Relaxed structures: Ti2W2C3

Superlattices of Ti2W2C3 and Nb2W2C3 were built with (100) interfaces. Each has n planes of Ti and then n of Nb, and n was varied. Indices refer to the conventional cell of the ordered crystal (C2/m). Each stands free: its atoms and lattice relaxed, so the two kinds of layer share one in-plane lattice. The two pure crystals are given unstrained, in the same structure.

Ti2W2C3 (C2/m), relaxed in PBEsol (GPAW):
{"group": "C2/m", "cell": {"a": 9.993, "b": 3.025, "c": 5.223, "beta": 100.97}, "sites": [["C", "2a", 0, 0, 0], ["C", "4i", 0.2483, 0.5, 0.247], ["Ti", "4i", 0.1258, 0.5, 0.8749], ["W", "4i", 0.1291, 0, 0.3659]]}

TiNbW2C3 (Cm), 1 + 1 superlattice, relaxed in PBEsol (GPAW):
{"group": "Cm", "cell": {"a": 10.102, "b": 3.057, "c": 5.261, "beta": 101.22}, "sites": [["C", "2a", 0.0029, 0, 0.9957], ["C", "2a", 0.2444, 0.5, 0.2487], ["C", "2a", 0.2507, 0, 0.7511], ["Nb", "2a", 0.3756, 0, 0.1309], ["Ti", "2a", 0.1263, 0.5, 0.8728], ["W", "2a", 0.1295, 0, 0.3653], ["W", "2a", 0.3705, 0.5, 0.6355]]}

TiNbW2C3 (P2/m), 2 + 2 superlattice, relaxed in PBEsol (GPAW):
{"group": "P2/m", "cell": {"a": 5.261, "b": 3.058, "c": 10.102, "beta": 101.27}, "sites": [["C", "1a", 0, 0, 0], ["C", "1f", 0, 0.5, 0.5], ["C", "2m", 0.2455, 0, 0.7514], ["C", "2n", 0.2519, 0.5, 0.2424], ["Nb", "2m", 0.1347, 0, 0.3731], ["Ti", "2n", 0.1238, 0.5, 0.8763], ["W", "2m", 0.3665, 0, 0.1275], ["W", "2n", 0.3626, 0.5, 0.6319]]}

Nb2W2C3 (C2/m), relaxed in r2SCAN (VASP):
{"group": "C2/m", "cell": {"a": 10.328, "b": 3.094, "c": 5.292, "beta": 100.72}, "sites": [["C", "2a", 0, 0, 0], ["C", "4i", 0.2424, 0.5, 0.2512], ["Nb", "4i", 0.124, 0.5, 0.8599], ["W", "4i", 0.1257, 0, 0.3612]]}

Nb2W2C3 (C2/m), relaxed in PBEsol (GPAW):
{"group": "C2/m", "cell": {"a": 10.234, "b": 3.083, "c": 5.282, "beta": 101.21}, "sites": [["C", "2a", 0, 0, 0], ["C", "4i", 0.2445, 0.5, 0.2505], ["Nb", "4i", 0.1243, 0.5, 0.8646], ["W", "4i", 0.1295, 0, 0.3627]]}
